Relaxed structures from a DFT study of interstitial H at the metastable form of the coincidence interface of tetragonal MoSi2(110) with O-terminated α-quartz SiO2(0001)

They can include metastable forms and reference structures, such as a clean host or a free molecule. Learned potentials proposed many of the starting structures, and made any amorphous part.

A periodic cell (HMo47O84Si129), relaxed in r2SCAN with the first 48 atoms held:
261
Lattice="13.5521 0 0 6.7438 11.755 0 -0.3492 -0.0214 22.9423" pbc="T T T"
Si 16.511 5.204 0.283
Si 14.201 8.97 0.311
Si 11.928 5.315 0.405
Si 16.348 10.415 0.366
Si 7.39 2.471 0.475
Si 7.372 5.053 0.524
Si 7.349 10.39 0.49
Si 11.913 10.464 0.505
Si 9.685 6.475 0.552
Si 2.932 2.704 0.697
Mo 14.153 3.912 0.733
Mo 16.514 7.814 0.707
Mo 9.684 11.626 0.666
Mo 9.665 3.846 0.772
Si 14.214 6.468 0.814
Mo 7.365 7.794 0.77
Mo 11.899 7.837 0.845
Mo 18.674 11.575 0.752
Mo 14.141 11.664 0.805
Si 5.2 1.276 0.875
Si 9.543 1.252 0.949
Mo 5.162 3.832 0.851
Si 5.188 6.374 0.884
Si 9.77 9.127 0.893
Si 18.676 9.068 0.992
Si 13.552 1.611 1.136
Si 11.629 4.915 20.429
Si 16.412 6.561 20.674
Si 6.897 3.696 20.789
Si 12.889 10.057 20.752
Si 10.749 0.169 20.889
Si 2.037 1.526 20.91
O 11.441 3.391 20.943
Si 7.869 8.209 20.998
O 2.691 5.187 21.535
O 13.506 8.804 21.571
O 2.252 0.127 21.681
O 7.321 2.45 21.734
O 11.479 5.898 21.707
O 16.265 7.817 21.652
O 6.627 4.956 21.784
O 17.121 10.687 21.896
O 12.354 11.065 21.929
O 11.217 1.247 22.045
O 7.086 9.258 22.014
O 1.825 2.641 22.101
O 8.364 7.029 22.054
Si 11.406 2.902 22.54
Mo 1.792 1.882 2.916
Si 8.567 3.204 2.944
Si 10.796 4.502 2.888
Si 15.301 4.527 2.926
Si 15.344 7.143 2.948
Si 13.051 8.451 2.945
Si 8.544 11.034 2.919
Si 13.061 11.018 2.931
Si 17.538 11.033 2.916
Si 4.022 0.56 2.973
Si 8.523 0.551 3.038
Mo 6.281 1.888 3.045
Mo 10.822 1.874 3.022
Si 4.042 3.227 2.998
Si 13.04 3.305 2.957
Si 6.295 4.479 2.962
Mo 4.028 5.829 3.044
Mo 8.547 5.824 2.98
Mo 13.064 5.839 2.993
Si 6.303 7.112 3.009
Si 10.811 7.128 2.976
Si 8.506 8.407 2.963
Si 17.524 8.417 3.046
Mo 6.289 9.724 3.045
Mo 15.316 9.726 3.043
Si 13.062 0.47 3.095
Mo 10.779 9.742 3.05
Si 5.179 1.249 5.218
Si 0.66 1.261 5.239
Si 9.705 1.261 5.234
Si 2.884 2.547 5.223
Si 11.929 2.562 5.249
Mo 14.192 3.849 5.226
Si 7.433 5.165 5.236
Si 11.93 5.169 5.242
Si 5.14 6.459 5.244
Si 9.648 6.451 5.231
Si 14.165 6.467 5.215
Si 5.151 9.084 5.248
Si 9.668 9.081 5.23
Si 14.19 9.092 5.226
Si 16.418 10.381 5.238
Mo 9.642 11.71 5.238
Si 7.425 2.555 5.264
Mo 5.159 3.858 5.266
Mo 9.679 3.862 5.256
Si 2.891 5.167 5.255
Mo 7.409 7.763 5.272
Mo 11.922 7.768 5.256
Mo 16.433 7.776 5.281
Si 7.405 10.371 5.26
Si 11.92 10.379 5.255
Mo 14.175 11.693 5.271
Mo 18.688 11.695 5.264
Si 4.023 0.586 7.458
Si 8.561 0.618 7.487
Si 13.041 0.603 7.506
Mo 1.759 1.905 7.486
Mo 6.299 1.897 7.509
Mo 10.803 1.917 7.493
Si 4.036 3.218 7.489
Si 6.282 4.512 7.546
Si 15.315 4.502 7.548
Mo 4.015 5.828 7.505
Mo 13.059 5.806 7.514
Si 6.287 7.124 7.534
Si 10.8 7.117 7.48
Si 15.304 7.138 7.484
Si 8.518 8.424 7.525
Si 13.077 8.443 7.518
Si 17.575 8.435 7.517
Mo 6.264 9.727 7.475
Mo 10.783 9.728 7.486
Si 8.512 11.035 7.502
Si 13.035 11.045 7.519
Si 17.566 11.061 7.515
Si 8.575 3.221 7.556
Si 13.051 3.204 7.555
Si 10.805 4.486 7.585
Mo 8.538 5.81 7.566
Mo 15.277 9.739 7.562
Mo 5.132 3.853 9.65
Mo 11.949 -0.006 9.669
Si 0.594 1.264 9.707
Si 5.099 1.269 9.679
Si 2.92 2.465 9.677
Si 9.7 6.46 9.743
Si 14.215 6.484 9.702
Mo 12.005 7.802 9.716
Mo 16.401 7.857 9.723
Si 9.711 9.067 9.749
Si 7.342 10.367 9.723
Si 16.402 10.489 9.71
Mo 9.582 11.671 9.68
Mo 14.101 11.711 9.737
Si 9.777 1.297 9.765
Si 7.366 2.564 9.77
Mo 9.737 3.844 9.84
Mo 14.287 3.829 9.819
Si 12.034 5.081 9.808
Si 2.959 5.234 9.792
Si 5.11 6.472 9.76
Mo 7.425 7.818 9.751
Si 5.185 9.148 9.78
Si 11.845 10.4 9.751
Si 7.41 5.054 9.981
Mo 14.185 9.146 10.409
Mo 11.972 2.465 10.805
H 7.781 7.94 11.569
Si 15.543 3.88 11.915
Si 7.42 6.359 11.902
Si 8.883 11.295 11.926
Si 6.694 0.536 11.953
O 9.906 3.704 11.987
Si 16.655 8.653 11.953
Si 12.299 7.56 12.051
O 3.421 3.155 12.386
O 5.335 1.235 12.549
O 12.454 1.927 12.617
O 15.501 9.599 12.701
O 7.516 11.714 12.726
O 6.051 6.566 12.801
O 9.508 10.106 12.833
O 8.601 5.872 12.928
O 13.522 6.876 12.873
O 17.96 8.735 12.925
O 15.216 4.814 13.203
O 11.243 8.034 13.183
O 7.581 0.203 13.279
Si 9.313 4.425 13.293
Si 4.418 2.309 13.372
Si 13.319 0.937 13.563
Si 5.421 7.734 13.732
Si 14.289 5.925 13.932
Si 10.372 9.219 13.854
Si 15.125 10.684 13.891
O 5.464 3.285 14.118
O 8.149 3.547 14.085
O 10.533 4.757 14.322
O 6.643 8.615 14.324
O 3.435 1.495 14.372
O 12.304 0.039 14.46
O 14.319 1.766 14.548
O 11.43 10.22 14.555
O 16.461 11.209 14.592
O 13.169 5.183 14.809
O 15.324 6.862 14.755
O 9.323 8.502 14.834
O 4.487 7.058 14.858
O 14.095 9.95 14.889
Si 6.817 3.461 15.017
Si 2.164 1.724 15.37
Si 11.676 5.003 15.427
Si 7.827 8.577 15.437
Si 17.777 11.626 15.443
Si 12.652 10.132 15.615
Si 16.653 6.953 15.688
O 6.619 4.838 15.841
O 6.891 2.205 16.051
O 2.33 3.161 16.062
O 10.742 1.262 16.217
O 11.326 6.363 16.237
O 7.617 7.268 16.322
O 7.746 9.919 16.315
O 2.194 0.523 16.45
O 11.773 3.719 16.402
O 12.632 11.509 16.44
O 12.415 8.824 16.507
O 18.051 10.431 16.506
O 3.233 5.611 16.552
O 16.484 8.278 16.596
Si 7.178 5.864 16.956
Si 6.468 1.086 17.148
Si 11.189 2.456 17.218
Si 2.577 4.285 17.187
Si 11.88 7.492 17.25
Si 8.378 11.02 17.303
Si 17.267 9.392 17.48
O 8.511 5.209 17.586
O 14.697 4.69 17.814
O 7.817 0.653 17.943
O 9.891 2.97 18.042
O 6.003 6.192 18.018
O 13.169 6.906 18.02
O 5.289 1.635 18.12
O 12.353 1.889 18.197
O 10.653 7.951 18.206
O 9.59 10.394 18.183
O 7.157 11.504 18.229
O 3.624 3.718 18.26
O 16.156 10.235 18.318
O 4.819 8.621 18.387
Si 9.254 4.313 18.696
Si 14.073 5.819 18.796
Si 15.235 11.39 19.005
Si 13.143 0.813 19.111
Si 4.444 2.619 19.103
Si 5.456 7.288 19.085
Si 10.246 9.232 19.114
O 10.466 5.189 19.33
O 15.29 6.595 19.501
O 8.131 3.938 19.784
O 13.108 5.047 19.821
O 11.607 9.727 19.82
O 14.036 10.726 19.843
O 9.469 0.51 19.976
O 0.665 1.575 20.046
O 3.351 1.817 19.994
O 5.516 3.389 20.02
O 4.329 6.578 19.974
O 6.76 7.71 19.957
O 18.796 11.704 19.962
O 9.143 8.801 20.224

A periodic cell (HMo47O84Si129), relaxed in r2SCAN with the first 48 atoms held:
261
Lattice="13.5521 0 0 6.7438 11.755 0 -0.3492 -0.0214 22.9423" pbc="T T T"
Si 16.511 5.204 0.283
Si 14.201 8.97 0.311
Si 11.928 5.315 0.405
Si 16.348 10.415 0.366
Si 7.39 2.471 0.475
Si 7.372 5.053 0.524
Si 7.349 10.39 0.49
Si 11.913 10.464 0.505
Si 9.685 6.475 0.552
Si 2.932 2.704 0.697
Mo 14.153 3.912 0.733
Mo 16.514 7.814 0.707
Mo 9.684 11.626 0.666
Mo 9.665 3.846 0.772
Si 14.214 6.468 0.814
Mo 7.365 7.794 0.77
Mo 11.899 7.837 0.845
Mo 18.674 11.575 0.752
Mo 14.141 11.664 0.805
Si 5.2 1.276 0.875
Si 9.543 1.252 0.949
Mo 5.162 3.832 0.851
Si 5.188 6.374 0.884
Si 9.77 9.127 0.893
Si 18.676 9.068 0.992
Si 13.552 1.611 1.136
Si 11.629 4.915 20.429
Si 16.412 6.561 20.674
Si 6.897 3.696 20.789
Si 12.889 10.057 20.752
Si 10.749 0.169 20.889
Si 2.037 1.526 20.91
O 11.441 3.391 20.943
Si 7.869 8.209 20.998
O 2.691 5.187 21.535
O 13.506 8.804 21.571
O 2.252 0.127 21.681
O 7.321 2.45 21.734
O 11.479 5.898 21.707
O 16.265 7.817 21.652
O 6.627 4.956 21.784
O 17.121 10.687 21.896
O 12.354 11.065 21.929
O 11.217 1.247 22.045
O 7.086 9.258 22.014
O 1.825 2.641 22.101
O 8.364 7.029 22.054
Si 11.406 2.902 22.54
Mo 1.789 1.879 2.916
Si 8.563 3.2 2.939
Si 10.795 4.498 2.887
Si 15.298 4.524 2.927
Si 15.341 7.141 2.949
Si 13.049 8.449 2.945
Si 8.54 11.031 2.919
Si 13.059 11.016 2.934
Si 17.537 11.029 2.917
Si 8.522 0.547 3.037
Si 4.018 0.558 2.974
Mo 6.277 1.887 3.042
Mo 10.822 1.867 3.019
Si 4.036 3.223 2.995
Si 13.037 3.302 2.956
Si 6.291 4.476 2.958
Mo 4.024 5.824 3.04
Mo 8.545 5.821 2.969
Mo 13.061 5.836 2.99
Si 6.3 7.11 3.005
Si 10.81 7.127 2.974
Si 8.503 8.405 2.963
Si 17.521 8.415 3.047
Mo 6.285 9.723 3.044
Mo 10.776 9.74 3.05
Mo 15.314 9.724 3.038
Si 13.06 0.468 3.096
Si 5.172 1.241 5.219
Si 0.654 1.255 5.243
Si 9.701 1.255 5.234
Si 2.876 2.542 5.224
Si 11.925 2.553 5.248
Mo 14.187 3.844 5.225
Mo 9.677 3.854 5.241
Si 7.426 5.158 5.219
Si 11.928 5.166 5.234
Si 9.647 6.447 5.209
Si 5.132 6.455 5.236
Si 14.161 6.466 5.216
Si 9.663 9.076 5.226
Si 14.182 9.087 5.221
Mo 9.634 11.705 5.24
Si 7.419 2.547 5.257
Mo 5.15 3.851 5.261
Si 16.435 5.165 5.255
Mo 7.402 7.76 5.261
Mo 11.919 7.766 5.255
Mo 16.431 7.762 5.276
Si 5.148 9.077 5.251
Si 7.398 10.363 5.266
Si 11.915 10.374 5.258
Si 16.413 10.375 5.251
Mo 14.161 11.697 5.263
Mo 18.688 11.689 5.267
Si 4.016 0.572 7.457
Si 8.55 0.599 7.492
Si 13.03 0.593 7.518
Mo 1.749 1.901 7.493
Mo 6.29 1.89 7.514
Mo 10.792 1.918 7.498
Si 4.029 3.214 7.492
Si 8.56 3.204 7.542
Si 6.269 4.499 7.513
Si 15.304 4.506 7.545
Mo 4.005 5.828 7.505
Mo 8.533 5.794 7.509
Mo 13.056 5.804 7.51
Si 6.273 7.109 7.524
Si 10.799 7.113 7.471
Si 15.293 7.157 7.495
Si 8.52 8.403 7.512
Si 17.558 8.431 7.52
Mo 6.265 9.704 7.492
Mo 10.775 9.716 7.489
Mo 15.308 9.753 7.486
Si 8.501 11.028 7.509
Si 13.043 11.026 7.521
Si 17.566 11.057 7.513
Si 13.046 3.199 7.557
Si 10.793 4.481 7.551
Si 13.071 8.448 7.569
Mo 5.121 3.851 9.647
Si 5.077 1.248 9.675
Si 14.12 1.27 9.72
Si 2.907 2.459 9.678
Si 12.028 5.025 9.747
Si 9.668 6.432 9.694
Si 14.183 6.514 9.727
Mo 7.423 7.717 9.736
Mo 11.911 7.726 9.726
Mo 16.375 7.872 9.749
Si 16.36 10.474 9.686
Mo 9.561 11.663 9.68
Mo 14.075 11.694 9.748
Mo 18.674 11.734 9.683
Si 9.757 1.282 9.766
Si 7.341 2.576 9.791
Mo 14.291 3.835 9.826
Mo 9.704 3.857 9.813
Si 7.438 5.112 9.763
Si 2.942 5.239 9.777
Si 5.097 6.455 9.777
Si 9.667 9.049 9.756
Si 5.172 9.132 9.787
Si 7.32 10.33 9.761
Si 11.83 10.35 9.75
Mo 14.134 9.167 10.609
Mo 11.911 2.482 10.827
H 11.538 7.036 11.331
Si 6.682 0.56 11.95
Si 15.541 3.895 11.927
Si 8.84 11.392 11.929
O 9.928 3.688 11.96
Si 7.533 6.772 11.965
Si 16.659 8.695 11.963
Si 12.612 7.995 12.178
O 3.447 3.194 12.365
O 5.313 1.234 12.559
O 0.71 0.041 12.697
O 12.41 1.998 12.651
O 15.508 9.675 12.681
O 8.597 5.85 12.793
O 6.171 6.724 12.907
O 13.48 6.835 12.926
O 9.539 10.343 12.931
O 17.947 8.799 12.951
O 15.221 4.815 13.223
O 11.433 8.414 13.225
O 7.625 0.305 13.257
Si 9.327 4.443 13.251
Si 4.418 2.337 13.371
Si 13.271 0.991 13.581
Si 5.412 7.843 13.8
Si 10.371 9.394 13.916
Si 15.084 10.74 13.876
Si 14.282 5.919 13.96
O 5.483 3.299 14.107
O 8.165 3.586 14.067
O 10.538 4.815 14.278
O 3.407 1.553 14.365
O 6.572 8.776 14.433
O 12.246 0.077 14.452
O 14.288 1.778 14.586
O 9.27 8.489 14.673
O 16.399 11.199 14.659
O 15.317 6.861 14.786
O 13.965 10.003 14.771
O 13.189 5.152 14.855
O 4.472 7.111 14.881
O 11.246 10.37 14.857
Si 6.837 3.483 15.005
Si 2.15 1.773 15.382
Si 11.67 5.02 15.411
Si 7.847 8.62 15.429
Si 17.741 11.638 15.46
Si 16.641 6.984 15.716
Si 12.624 10.173 15.681
O 6.632 4.853 15.841
O 6.915 2.222 16.037
O 2.323 3.22 16.052
O 10.703 1.267 16.243
O 11.331 6.385 16.224
O 7.647 7.279 16.27
O 7.892 9.934 16.342
O 11.716 3.728 16.379
O 2.213 0.598 16.488
O 12.495 8.812 16.514
O 18.055 10.445 16.514
O 3.249 5.65 16.59
O 16.457 8.313 16.619
O 12.748 11.505 16.556
Si 7.187 5.897 16.94
Si 6.501 1.146 17.181
Si 11.166 2.471 17.223
Si 2.564 4.325 17.197
Si 11.875 7.512 17.246
Si 8.422 11.079 17.332
Si 17.251 9.426 17.495
O 8.508 5.244 17.598
O 14.674 4.731 17.797
O 7.836 0.774 18.023
O 6.004 6.251 17.985
O 5.279 1.697 18.094
O 9.88 2.991 18.059
O 13.113 6.914 18.084
O 10.617 8.017 18.143
O 12.346 1.914 18.192
O 7.144 11.525 18.203
O 3.585 3.744 18.288
O 16.142 10.296 18.31
O 9.615 10.493 18.261
O 4.793 8.653 18.415
Si 9.249 4.338 18.702
Si 14.056 5.831 18.814
Si 15.225 11.438 19.025
Si 13.135 0.828 19.099
Si 4.429 2.645 19.106
Si 5.446 7.311 19.083
Si 10.242 9.261 19.116
O 10.469 5.209 19.332
O 15.28 6.603 19.511
O 8.129 3.958 19.789
O 13.117 5.027 19.838
O 11.613 9.7 19.831
O 14.023 10.742 19.835
O 18.787 11.716 19.946
O 9.458 0.532 20.012
O 0.666 1.573 20.042
O 3.353 1.821 19.998
O 5.512 3.402 20.023
O 4.324 6.576 19.961
O 6.75 7.716 19.963
O 9.137 8.796 20.213

A periodic cell (HMo47O84Si129), relaxed in r2SCAN with the first 48 atoms held:
261
Lattice="13.5521 0 0 6.7438 11.755 0 -0.3492 -0.0214 22.9423" pbc="T T T"
Si 16.511 5.204 0.283
Si 14.201 8.97 0.311
Si 11.928 5.315 0.405
Si 16.348 10.415 0.366
Si 7.39 2.471 0.475
Si 7.372 5.053 0.524
Si 7.349 10.39 0.49
Si 11.913 10.464 0.505
Si 9.685 6.475 0.552
Si 2.932 2.704 0.697
Mo 14.153 3.912 0.733
Mo 16.514 7.814 0.707
Mo 9.684 11.626 0.666
Mo 9.665 3.846 0.772
Si 14.214 6.468 0.814
Mo 7.365 7.794 0.77
Mo 11.899 7.837 0.845
Mo 18.674 11.575 0.752
Mo 14.141 11.664 0.805
Si 5.2 1.276 0.875
Si 9.543 1.252 0.949
Mo 5.162 3.832 0.851
Si 5.188 6.374 0.884
Si 9.77 9.127 0.893
Si 18.676 9.068 0.992
Si 13.552 1.611 1.136
Si 11.629 4.915 20.429
Si 16.412 6.561 20.674
Si 6.897 3.696 20.789
Si 12.889 10.057 20.752
Si 10.749 0.169 20.889
Si 2.037 1.526 20.91
O 11.441 3.391 20.943
Si 7.869 8.209 20.998
O 2.691 5.187 21.535
O 13.506 8.804 21.571
O 2.252 0.127 21.681
O 7.321 2.45 21.734
O 11.479 5.898 21.707
O 16.265 7.817 21.652
O 6.627 4.956 21.784
O 17.121 10.687 21.896
O 12.354 11.065 21.929
O 11.217 1.247 22.045
O 7.086 9.258 22.014
O 1.825 2.641 22.101
O 8.364 7.029 22.054
Si 11.406 2.902 22.54
Mo 1.79 1.878 2.917
Si 8.565 3.198 2.941
Si 10.796 4.495 2.887
Si 15.3 4.522 2.928
Si 15.344 7.14 2.948
Si 13.052 8.448 2.941
Si 8.541 11.03 2.92
Si 13.061 11.015 2.933
Si 17.539 11.028 2.919
Si 8.524 0.547 3.037
Si 4.019 0.557 2.974
Mo 6.279 1.886 3.042
Mo 10.824 1.866 3.02
Si 4.038 3.223 2.996
Si 13.039 3.3 2.958
Si 6.293 4.475 2.959
Mo 4.026 5.824 3.041
Mo 8.546 5.819 2.968
Mo 13.063 5.834 2.989
Si 6.301 7.109 3.006
Si 10.811 7.125 2.97
Si 8.504 8.404 2.963
Si 17.523 8.414 3.049
Mo 6.286 9.722 3.045
Mo 10.777 9.739 3.048
Mo 15.317 9.723 3.037
Si 13.06 0.467 3.099
Si 5.177 1.24 5.218
Si 0.656 1.252 5.247
Si 9.704 1.252 5.238
Si 2.88 2.54 5.226
Mo 14.19 3.84 5.226
Mo 9.68 3.851 5.242
Si 7.431 5.157 5.223
Si 11.93 5.162 5.236
Si 9.649 6.444 5.206
Si 5.136 6.452 5.238
Si 14.165 6.462 5.214
Mo 11.923 7.763 5.244
Si 9.664 9.074 5.224
Si 14.19 9.087 5.215
Mo 9.636 11.703 5.239
Si 7.423 2.546 5.258
Si 11.927 2.551 5.252
Mo 5.153 3.851 5.261
Si 2.887 5.162 5.256
Mo 7.405 7.757 5.262
Mo 16.434 7.762 5.277
Si 5.15 9.075 5.255
Si 7.4 10.36 5.267
Si 11.916 10.374 5.253
Si 16.416 10.374 5.252
Mo 14.166 11.693 5.264
Mo 18.689 11.686 5.273
Si 4.017 0.575 7.459
Si 8.551 0.595 7.502
Si 13.033 0.588 7.523
Mo 1.754 1.897 7.495
Mo 6.294 1.892 7.509
Mo 10.797 1.912 7.501
Si 4.034 3.211 7.492
Si 8.568 3.204 7.544
Si 6.276 4.498 7.515
Si 15.311 4.497 7.55
Mo 4.011 5.825 7.507
Mo 8.547 5.794 7.517
Mo 13.061 5.795 7.502
Si 6.283 7.105 7.528
Si 10.802 7.106 7.455
Si 15.299 7.147 7.491
Si 8.524 8.401 7.515
Si 13.078 8.444 7.508
Si 17.562 8.423 7.524
Mo 6.267 9.701 7.495
Mo 10.773 9.718 7.477
Mo 15.301 9.743 7.51
Si 8.505 11.024 7.512
Si 13.04 11.034 7.517
Si 17.565 11.051 7.53
Si 13.049 3.195 7.565
Si 10.806 4.476 7.568
Mo 5.13 3.85 9.643
Si 5.088 1.257 9.681
Si 14.125 1.26 9.723
Si 2.913 2.454 9.682
Si 9.712 6.441 9.718
Si 14.203 6.469 9.714
Mo 7.44 7.711 9.741
Mo 11.998 7.778 9.669
Mo 16.365 7.867 9.747
Si 11.824 10.386 9.732
Si 16.34 10.469 9.722
Mo 9.567 11.655 9.682
Mo 14.073 11.708 9.748
Mo 18.682 11.729 9.691
Si 9.765 1.277 9.767
Si 7.349 2.571 9.787
Mo 14.289 3.829 9.831
Mo 9.717 3.852 9.821
Si 7.455 5.106 9.766
Si 12.034 5.083 9.799
Si 2.956 5.231 9.791
Si 5.112 6.447 9.774
Si 9.707 9.03 9.761
Si 5.182 9.126 9.786
Si 7.334 10.318 9.764
Mo 14.078 9.094 10.48
Mo 11.918 2.48 10.831
Si 15.551 3.872 11.93
Si 8.859 11.33 11.933
Si 6.702 0.534 11.967
O 9.976 3.665 11.969
Si 7.581 6.735 11.961
Si 16.699 8.721 11.96
Si 12.423 7.749 12.078
H 13.384 9.134 12.178
O 3.448 3.166 12.377
O 5.338 1.228 12.563
O 12.433 1.965 12.646
O 0.746 0.007 12.713
O 8.668 5.839 12.786
O 18.073 8.755 12.839
O 15.696 9.693 12.821
O 6.232 6.651 12.916
O 13.45 6.769 12.874
O 9.512 10.207 12.891
O 11.244 8.124 13.131
O 15.232 4.8 13.221
O 7.617 0.246 13.281
Si 9.364 4.422 13.257
Si 4.438 2.322 13.378
Si 13.306 0.972 13.58
Si 5.455 7.797 13.76
Si 14.278 5.9 13.939
Si 10.367 9.258 13.862
Si 15.162 10.749 13.94
O 5.496 3.298 14.108
O 8.178 3.58 14.054
O 10.558 4.777 14.308
O 3.444 1.529 14.382
O 6.599 8.723 14.432
O 12.298 0.065 14.476
O 14.324 1.781 14.567
O 11.4 10.226 14.635
O 16.423 11.329 14.726
O 15.297 6.869 14.752
O 4.451 7.095 14.806
O 9.292 8.48 14.772
O 13.199 5.141 14.855
O 14.09 9.986 14.873
Si 6.851 3.498 15
Si 2.175 1.769 15.38
Si 11.685 5.044 15.431
Si 7.842 8.621 15.468
Si 17.796 11.68 15.496
Si 12.668 10.168 15.637
Si 16.636 6.989 15.667
O 6.654 4.886 15.81
O 2.342 3.222 16.04
O 6.931 2.26 16.058
O 11.354 6.449 16.176
O 10.805 1.325 16.255
O 7.847 9.966 16.335
O 7.633 7.312 16.357
O 12.657 11.567 16.423
O 2.224 0.6 16.494
O 11.735 3.812 16.472
O 18.076 10.474 16.546
O 3.24 5.664 16.559
O 16.487 8.328 16.561
O 12.481 8.881 16.571
Si 7.192 5.892 16.954
Si 6.487 1.136 17.145
Si 2.583 4.331 17.182
Si 11.888 7.538 17.246
Si 11.202 2.516 17.266
Si 8.414 11.086 17.333
Si 17.267 9.416 17.481
O 8.518 5.226 17.587
O 14.698 4.721 17.805
O 7.82 0.687 17.958
O 6.005 6.199 18.011
O 13.134 6.909 18.05
O 5.294 1.677 18.104
O 9.882 2.979 18.082
O 12.369 1.959 18.243
O 10.628 7.999 18.163
O 9.606 10.471 18.245
O 7.151 11.548 18.215
O 3.621 3.748 18.259
O 16.148 10.251 18.318
O 4.805 8.62 18.386
Si 9.251 4.334 18.706
Si 14.063 5.829 18.803
Si 15.23 11.405 19.008
Si 13.138 0.84 19.118
Si 4.437 2.641 19.097
Si 5.452 7.29 19.081
Si 10.242 9.254 19.116
O 10.466 5.209 19.337
O 15.28 6.604 19.51
O 8.125 3.961 19.789
O 13.111 5.036 19.825
O 11.611 9.709 19.83
O 14.028 10.734 19.838
O 18.789 11.714 19.95
O 9.462 0.514 19.989
O 3.342 1.829 19.981
O 5.511 3.395 20.027
O 4.326 6.575 19.969
O 6.754 7.713 19.958
O 0.659 1.58 20.068
O 9.139 8.799 20.218
